Relaxed structures: P63/mmc Cr2AlC(10-10) on I-42d ZnSnSb2(110)

3 cells of Cr2AlC(10-10) on 2 of ZnSnSb2(110), with [1-210] along [1-10]; the film is strained by +4.9% and +0.1% in the plane and −0.6% along its normal. The learned potential PET-MAD placed the film on the substrate, for up to three pairs of terminations. DFT then relaxed up to 6 Å on each side of the interface, with the rest of the substrate held and the rest of the film rigid, and the same atoms of each slab alone.

The interface (30 Al, 30 C, 60 Cr, 40 Sb, 20 Sn and 20 Zn atoms), relaxed in r2SCAN+rVV10:
200
Lattice="5.1222 7.2678 0 -10.3122 7.2678 0 0 0 48" pbc="T T F"
Sb -9.178 6.548 7.05
Sb -1.461 6.548 7.05
Sb -6.647 10.028 7.091
Sb 1.07 10.028 7.091
Sn -1.621 3.931 7.845
Sn -4.216 11.199 7.845
Zn -6.886 7.476 7.852
Zn 0.831 7.476 7.852
Sb -5.071 6.464 9.437
Sb 2.646 6.464 9.437
Zn -2.51 7.201 9.398
Zn -5.105 14.468 9.398
Sn -5.165 3.642 9.534
Sn 2.552 3.642 9.534
Sb -0.058 2.574 9.697
Sb -2.653 9.842 9.697
Sb -1.382 6.269 11.628
Sb -3.977 13.537 11.628
Zn -1.298 3.634 11.765
Sn -6.454 7.268 11.765
Sn 1.264 7.268 11.765
Zn -3.892 10.902 11.765
Sb -3.798 2.823 11.884
Sb -6.394 10.09 11.884
Sb 0.06 2.823 13.869
Sb -2.535 10.09 13.869
Sn 0 0 13.988
Zn -5.156 3.634 13.988
Zn 2.561 3.634 13.988
Sn -2.595 7.268 13.988
Sb -5.233 6.262 14.107
Sb 2.484 6.262 14.107
Sb -6.531 9.896 16.092
Sb 1.187 9.896 16.092
Sn -1.298 3.634 16.211
Zn -6.454 7.268 16.211
Zn 1.264 7.268 16.211
Sn -3.892 10.902 16.211
Sb -8.955 6.457 16.33
Sb -1.238 6.457 16.33
Sb -5.096 6.457 18.315
Sb 2.621 6.457 18.315
Zn 0 0 18.434
Sn -5.156 3.634 18.434
Sn 2.561 3.634 18.434
Zn -2.595 7.268 18.434
Sb -0.077 2.628 18.553
Sb -2.672 9.896 18.553
Sb -1.374 6.262 20.538
Sb -3.969 13.53 20.538
Zn -1.298 3.634 20.657
Sn -6.454 7.268 20.657
Sn 1.264 7.268 20.657
Zn -3.892 10.902 20.657
Sb -3.798 2.823 20.776
Sb -6.394 10.09 20.776
Sb 0.1 2.879 22.762
Sn -2.687 7.346 22.775
Sb -2.537 10.158 22.764
Sn 0.02 0.041 22.92
Sb 2.584 6.103 22.864
Zn -0.017 10.857 22.876
Zn -7.631 10.71 23.019
Sb -5.291 6.239 23.066
Sb 1.322 9.604 24.774
Zn -6.754 7.515 24.871
Sb -1.269 6.54 25.032
Zn 1.317 6.944 24.955
Sn -1.32 3.681 25.104
Sn -3.971 10.826 25.109
Sb -6.66 10.05 25.402
Sb -4 13.683 25.405
Sb 0.558 2.595 27.046
Sb 2.346 5.467 26.984
Sn 0.147 10.686 27.06
Zn -1.914 7.762 27.232
Zn 4.686 7.149 27.49
Sb -2.652 10.354 27.653
Sb -4.474 6.576 27.921
Al -1.432 4.123 28.446
Al 0.289 6.646 28.481
Al 2.051 8.936 28.541
Sn -5.477 9.36 28.931
Cr 1.183 4.185 29.17
Cr -0.54 1.745 29.314
Cr -3.856 4.056 29.309
Cr 2.893 6.57 29.296
Cr -0.523 8.947 29.257
Cr -2.129 6.458 29.367
C 1.265 2.309 29.849
C 4.711 7.103 29.792
C 2.951 4.709 29.88
C -2.236 8.335 29.915
C -0.537 10.806 29.913
C -3.903 5.894 29.973
Cr -3.893 7.721 30.726
Cr -9.124 7.795 30.725
Cr -7.425 10.227 30.69
Cr -2.218 10.151 30.71
Cr -5.711 12.624 30.741
Cr -5.614 5.295 30.765
Al -2.205 2.914 30.896
Al -0.46 5.302 30.858
Al 1.194 7.751 30.862
Al -3.09 12.61 31.35
Al -6.525 7.74 31.377
Cr 0.37 2.911 31.541
Cr 3.786 7.752 31.524
Al -4.774 10.225 31.501
Cr -3.049 5.318 31.612
Cr 2.073 5.338 31.554
Cr -1.365 7.76 31.572
Cr 0.33 10.169 31.555
C 0.397 1.077 32.327
C 2.091 3.508 32.337
C 3.807 5.925 32.327
C -4.802 4.739 32.354
C -3.085 7.156 32.368
C -1.393 9.588 32.351
Al -1.341 4.118 33.24
Al 0.358 6.543 33.227
Cr -4.798 6.556 33.172
Cr -8.215 8.969 33.155
Cr -3.093 8.969 33.158
Al 2.064 8.955 33.222
Cr -6.52 11.377 33.158
Cr -1.389 11.394 33.161
Cr -4.802 13.81 33.161
Cr -0.479 1.695 33.948
Al -7.366 6.546 33.866
Al -5.661 8.961 33.877
Al -3.939 11.405 33.893
Cr -3.929 4.119 33.97
Cr 1.225 4.119 33.966
Cr -2.215 6.543 33.969
Cr 2.934 6.537 33.953
Cr -0.517 8.969 33.959
C 1.226 2.304 34.769
C 2.933 4.727 34.769
C -3.932 5.937 34.769
C 4.641 7.15 34.769
C -2.224 8.359 34.769
C -0.517 10.782 34.769
Cr -5.64 5.325 35.546
Cr -3.933 7.748 35.546
Cr -9.084 7.763 35.548
Cr -7.377 10.186 35.548
Cr -2.225 10.171 35.546
Cr -5.67 12.608 35.548
Al -2.205 2.912 35.607
Al -0.498 5.335 35.607
Al 1.209 7.757 35.607
Al -6.502 7.756 36.29
Al -4.795 10.178 36.29
Al -3.087 12.601 36.29
Cr 0.339 2.929 36.361
Cr -3.044 5.315 36.364
Cr 2.047 5.352 36.361
Cr -1.336 7.738 36.364
Cr 3.754 7.774 36.361
Cr 0.371 10.16 36.364
C 0.336 1.12 37.159
C 2.044 3.543 37.159
C -4.747 4.702 37.157
C 3.751 5.965 37.159
C -3.039 7.125 37.157
C -1.332 9.547 37.157
Cr -4.761 6.527 37.963
Cr -8.247 8.985 37.955
Cr -3.054 8.95 37.963
Cr -6.54 11.407 37.955
Cr -1.347 11.373 37.963
Cr -4.832 13.83 37.955
Al -1.354 4.124 38.119
Al 0.354 6.546 38.119
Al 2.061 8.969 38.119
Al -7.351 6.543 38.634
Al -5.643 8.966 38.634
Al -3.936 11.388 38.634
Cr -0.432 1.663 38.77
Cr 1.275 4.086 38.77
Cr -3.976 4.157 38.764
Cr 2.982 6.508 38.77
Cr -2.269 6.58 38.764
Cr -0.561 9.002 38.764
C 1.174 2.34 39.694
C 2.882 4.763 39.694
C -3.873 5.897 39.694
C 4.589 7.185 39.694
C -2.166 8.32 39.694
C -0.458 10.743 39.694
Cr -5.687 5.366 40.116
Cr -9.027 7.716 40.11
Cr -3.979 7.789 40.116
Cr -7.319 10.138 40.11
Cr -2.272 10.211 40.116
Cr -5.612 12.561 40.11
Al -6.506 7.755 40.97
Al -4.799 10.177 40.97
Al -3.091 12.6 40.97

The strained slab of P63/mmc Cr2AlC(10-10) alone (30 Al, 30 C and 60 Cr atoms), relaxed in r2SCAN+rVV10:
120
Lattice="5.1222 7.2678 0 -10.3122 7.2678 0 0 0 25.6" pbc="T T F"
Al -1.342 4.098 6.529
Al 0.365 6.52 6.53
Al 2.073 8.943 6.53
Cr -0.565 1.737 7.418
Cr -3.828 4.035 7.417
Cr 1.143 4.16 7.418
Cr -2.12 6.458 7.417
Cr 2.85 6.582 7.418
Cr -0.413 8.881 7.417
C 1.249 2.272 7.85
C 2.957 4.694 7.85
C -3.934 5.924 7.849
C 4.664 7.117 7.85
C -2.227 8.346 7.849
C -0.519 10.769 7.849
Cr -5.569 5.264 8.76
Cr -3.861 7.686 8.76
Cr -9.136 7.778 8.762
Cr -2.154 10.109 8.76
Cr -7.428 10.2 8.762
Cr -5.721 12.623 8.762
Al -2.196 2.887 8.961
Al -0.489 5.31 8.961
Al 1.219 7.732 8.961
Al -6.499 7.732 9.371
Al -4.792 10.155 9.371
Al -3.084 12.577 9.371
Cr 0.385 2.881 9.603
Cr -3.07 5.316 9.604
Cr 2.093 5.304 9.603
Cr -1.363 7.738 9.603
Cr 3.8 7.726 9.603
Cr 0.345 10.161 9.603
C 0.418 1.045 10.384
C 2.125 3.467 10.384
C -4.811 4.729 10.383
C 3.833 5.89 10.384
C -3.104 7.152 10.383
C -1.396 9.575 10.383
Cr -4.801 6.535 11.206
Cr -8.197 8.93 11.206
Cr -3.093 8.957 11.206
Cr -6.489 11.352 11.206
Cr -1.386 11.38 11.206
Cr -4.782 13.775 11.206
Al -1.343 4.099 11.28
Al 0.365 6.521 11.28
Al 2.072 8.944 11.28
Al -7.353 6.522 11.904
Al -5.645 8.944 11.904
Al -3.938 11.367 11.904
Cr -0.472 1.671 11.998
Cr -3.922 4.103 11.997
Cr 1.236 4.094 11.998
Cr -2.215 6.525 11.997
Cr 2.943 6.517 11.998
Cr -0.508 8.948 11.997
C 1.235 2.282 12.806
C 2.942 4.704 12.806
C -3.923 5.914 12.806
C 4.65 7.127 12.806
C -2.215 8.337 12.806
C -0.508 10.759 12.806
Al -2.196 2.889 13.644
Cr -5.631 5.303 13.583
Al -0.489 5.312 13.644
Cr -9.075 7.74 13.584
Cr -3.923 7.725 13.583
Al 1.218 7.735 13.644
Cr -2.216 10.148 13.583
Cr -7.368 10.163 13.584
Cr -5.66 12.586 13.584
Al -6.493 7.733 14.326
Al -4.785 10.155 14.326
Al -3.078 12.578 14.326
Cr 0.349 2.906 14.398
Cr -3.035 5.292 14.401
Cr 2.056 5.329 14.398
Cr -1.327 7.715 14.401
Cr 3.763 7.751 14.398
Cr 0.38 10.138 14.401
C 0.345 1.097 15.195
C 2.053 3.52 15.195
C -4.738 4.679 15.193
C 3.76 5.942 15.195
C -3.03 7.102 15.193
C -1.323 9.525 15.193
Cr -4.752 6.505 16
Cr -3.045 8.927 16
Cr -8.238 8.962 15.992
Cr -1.338 11.35 16
Cr -6.531 11.385 15.992
Cr -4.823 13.807 15.992
Al -1.345 4.101 16.156
Al 0.363 6.523 16.156
Al 2.07 8.946 16.156
Al -7.342 6.52 16.671
Al -5.634 8.943 16.671
Al -3.927 11.366 16.671
Cr -0.423 1.64 16.807
Cr -3.967 4.135 16.801
Cr 1.284 4.063 16.807
Cr 2.991 6.486 16.807
Cr -2.259 6.557 16.801
Cr -0.552 8.98 16.801
C 1.183 2.317 17.731
C 2.891 4.74 17.731
C -3.864 5.875 17.731
C 4.598 7.162 17.731
C -2.156 8.297 17.731
C -0.449 10.72 17.731
Cr -9.018 7.693 18.147
Cr -7.31 10.116 18.147
Cr -5.603 12.538 18.147
Cr -5.678 5.343 18.153
Cr -3.97 7.766 18.153
Cr -2.263 10.188 18.153
Al -6.497 7.732 19.007
Al -4.79 10.154 19.007
Al -3.082 12.577 19.007
